Relaxed structures: P-43m Cu3TaS4(110) on F-43m CdTe(110)

2 cells of Cu3TaS4(110) on 3 of CdTe(110), with [1-10] along [1-1-2]; the film is strained by +3.8% and +3.8% in the plane and −2.2% along its normal. The learned potential PET-MAD placed the film on the substrate, for up to three pairs of terminations. DFT then relaxed up to 6 Å on each side of the interface, with the rest of the substrate held and the rest of the film rigid, and the same atoms of each slab alone.

The interface (30 Cd, 30 Cu, 40 S, 10 Ta and 30 Te atoms), relaxed in r2SCAN+rVV10:
140
Lattice="4.6152 6.5269 0 -9.2304 6.5269 0 0 0 56" pbc="T T F"
Te -4.618 5.041 7.212
Te -0.002 5.041 7.212
Te -4.618 11.568 7.212
Cd -2.311 3.733 8.018
Cd 2.304 3.733 8.018
Cd -2.311 10.26 8.018
Cd -4.616 6.459 9.632
Cd -0.001 6.459 9.632
Cd -4.616 12.986 9.632
Te -6.926 8.105 9.76
Te -2.31 8.105 9.76
Te 2.305 8.106 9.76
Cd -2.308 3.264 12.023
Cd 2.308 3.264 12.023
Te -4.615 4.895 12.023
Te 0 4.895 12.023
Cd -2.308 9.79 12.023
Te -4.615 11.422 12.023
Cd 0 0 14.33
Te -2.308 1.632 14.33
Cd -4.615 6.527 14.33
Cd 0 6.527 14.33
Te -6.923 8.159 14.33
Te -2.308 8.159 14.33
Cd -2.308 3.264 16.638
Cd 2.308 3.264 16.638
Te -4.615 4.895 16.638
Te 0 4.895 16.638
Cd -2.308 9.79 16.638
Te -4.615 11.422 16.638
Cd 0 0 18.945
Te -2.308 1.632 18.945
Cd -4.615 6.527 18.945
Cd 0 6.527 18.945
Te -6.923 8.159 18.945
Te -2.308 8.159 18.945
Cd -2.308 3.264 21.253
Cd 2.308 3.263 21.253
Te -4.615 4.895 21.253
Te 0 4.895 21.253
Cd -2.308 9.79 21.253
Te -4.615 11.422 21.253
Cd 0 0 23.561
Te -2.308 1.632 23.561
Cd -4.615 6.527 23.561
Cd 0 6.527 23.561
Te -6.923 8.159 23.561
Te -2.308 8.159 23.561
Cd -2.391 3.383 25.785
Te 0.067 4.76 25.768
Te -4.751 4.864 25.824
Cd -2.415 9.69 25.944
Te -4.6 11.469 25.901
Cd -6.783 9.633 25.983
Cd 0.021 6.868 27.53
Cd 0.221 0.368 27.909
Te -2.298 1.745 28.042
Cd -4.864 6.447 28.129
Te -2.426 7.969 28.222
Te -6.773 8.42 28.478
S -4.621 4.23 29.841
Cu -1.966 9.632 29.998
Cu -3.344 2.398 30.248
S 4.324 6.215 30.329
Ta -1.116 1.221 31.82
S -0.958 3.541 31.778
Ta -5.613 4.718 31.903
S -3.083 10.229 31.879
S -5.93 6.956 32.025
Cu -8.079 6.042 32.082
S 1.219 7.365 32.05
Cu -3.048 3.084 32.606
S -0.086 0.592 33.815
Cu 0.046 2.957 33.768
S 2.262 3.904 33.828
Cu -4.614 6.357 33.818
S -2.328 7.159 33.84
Cu -2.109 9.519 33.839
S -4.587 4.017 33.892
Cu 2.36 6.329 33.862
S -1.02 3.922 35.692
Ta 1.158 4.687 35.69
Cu -1.141 6.318 35.698
S 1.15 6.998 35.695
S -5.635 7.186 35.692
Ta -3.457 7.95 35.69
Cu -5.757 9.582 35.698
S -3.466 10.261 35.695
S -0.047 0.64 37.592
Cu 0.042 3.033 37.577
S -4.662 3.903 37.592
S 2.257 3.901 37.558
Cu -4.573 6.296 37.577
Cu 2.351 6.289 37.574
S -2.358 7.164 37.558
Cu -2.264 9.552 37.574
Ta -1.15 1.424 39.456
Cu -3.449 3.055 39.464
S -1.158 3.734 39.461
Ta -5.765 4.687 39.456
Cu -8.064 6.318 39.464
S -5.773 6.997 39.461
S 1.288 7.186 39.457
S -3.327 10.449 39.457
S -0.05 0.638 41.324
Cu 0.044 3.025 41.339
S -4.666 3.901 41.324
Cu -4.572 6.289 41.339
Cu 2.35 6.296 41.343
Cu -2.266 9.56 41.343
S 2.26 3.903 41.358
S -2.355 7.167 41.358
S -1.02 3.922 43.223
Ta 1.158 4.687 43.221
Cu -1.141 6.318 43.229
S 1.15 6.998 43.226
S -5.635 7.186 43.223
Ta -3.457 7.95 43.221
Cu -5.757 9.582 43.229
S -3.466 10.261 43.226
S -0.018 0.684 45.129
Cu 0.005 3.074 45.129
S -4.634 3.948 45.129
S 2.273 3.903 45.079
Cu -4.61 6.337 45.129
Cu 2.446 6.29 45.05
S -2.343 7.167 45.079
Cu -2.169 9.554 45.05
Cu -3.467 2.979 46.926
Cu -8.082 6.243 46.926
S 1.268 7.134 46.867
S -3.347 10.397 46.867
Ta -1.125 1.398 47.026
S -1.222 3.673 47.004
Ta -5.74 4.661 47.026
S -5.837 6.936 47.004
Cu 2.46 6.011 48.362
Cu -2.156 9.274 48.362
S -0.137 0.243 48.802
S -4.752 3.506 48.802

The strained slab of P-43m Cu3TaS4(110) alone (30 Cu, 40 S and 10 Ta atoms), relaxed in r2SCAN+rVV10:
80
Lattice="4.6152 6.5269 0 -9.2304 6.5269 0 0 0 32" pbc="T T F"
S -4.922 3.625 6.563
S 0.204 0.593 6.761
Cu -2.357 9.535 7.011
Cu 0.731 8.883 7.998
Ta -1.069 1.341 8.426
S -1.037 3.691 8.441
S 1.44 6.868 8.385
Ta -5.698 4.658 8.537
S -5.692 6.931 8.498
Cu -7.936 6.383 8.632
S -3.343 10.534 8.697
Cu -2.795 3.748 9.691
S -0.053 0.657 10.414
Cu 0.006 3.014 10.399
Cu -4.613 6.334 10.425
Cu 2.368 6.306 10.427
S 2.254 3.901 10.473
S -2.351 7.176 10.457
Cu -2.27 9.552 10.46
S -4.744 3.997 10.595
S -1.041 3.932 12.317
Ta 1.136 4.696 12.315
Cu -1.163 6.327 12.323
S 1.128 7.007 12.32
S -5.657 7.195 12.317
Ta -3.479 7.96 12.315
Cu -5.778 9.591 12.323
S -3.487 10.27 12.32
S -0.069 0.649 14.217
Cu 0.02 3.042 14.202
S -4.684 3.912 14.217
S 2.236 3.91 14.183
Cu -4.595 6.306 14.202
Cu 2.329 6.298 14.199
S -2.38 7.174 14.183
Cu -2.286 9.562 14.199
Ta -1.171 1.433 16.081
Cu -3.471 3.064 16.088
S -1.179 3.743 16.086
Ta -5.787 4.696 16.081
Cu -8.086 6.327 16.088
S -5.795 7.007 16.086
S 1.266 7.195 16.082
S -3.349 10.458 16.082
S -0.072 0.647 17.949
S -4.687 3.91 17.949
Cu 0.022 3.035 17.965
S 2.239 3.912 17.983
Cu -4.593 6.298 17.965
Cu 2.328 6.306 17.968
S -2.376 7.176 17.983
Cu -2.287 9.569 17.968
S -1.041 3.932 19.848
Ta 1.136 4.696 19.846
S -5.657 7.195 19.848
Ta -3.479 7.96 19.846
Cu -1.163 6.327 19.854
S 1.128 7.007 19.851
Cu -5.778 9.591 19.854
S -3.487 10.27 19.851
S 2.251 3.912 21.704
Cu 2.424 6.3 21.675
S -2.364 7.176 21.704
Cu -2.191 9.563 21.675
S -0.04 0.694 21.754
Cu -0.017 3.083 21.754
S -4.655 3.957 21.754
Cu -4.632 6.347 21.754
S 1.247 7.143 23.493
S -3.368 10.406 23.493
Cu -3.488 2.989 23.551
S -1.244 3.682 23.629
Cu -8.104 6.252 23.551
S -5.859 6.946 23.629
Ta -1.147 1.407 23.651
Ta -5.762 4.67 23.651
Cu 2.438 6.02 24.988
Cu -2.177 9.283 24.988
S -0.158 0.252 25.427
S -4.774 3.516 25.427
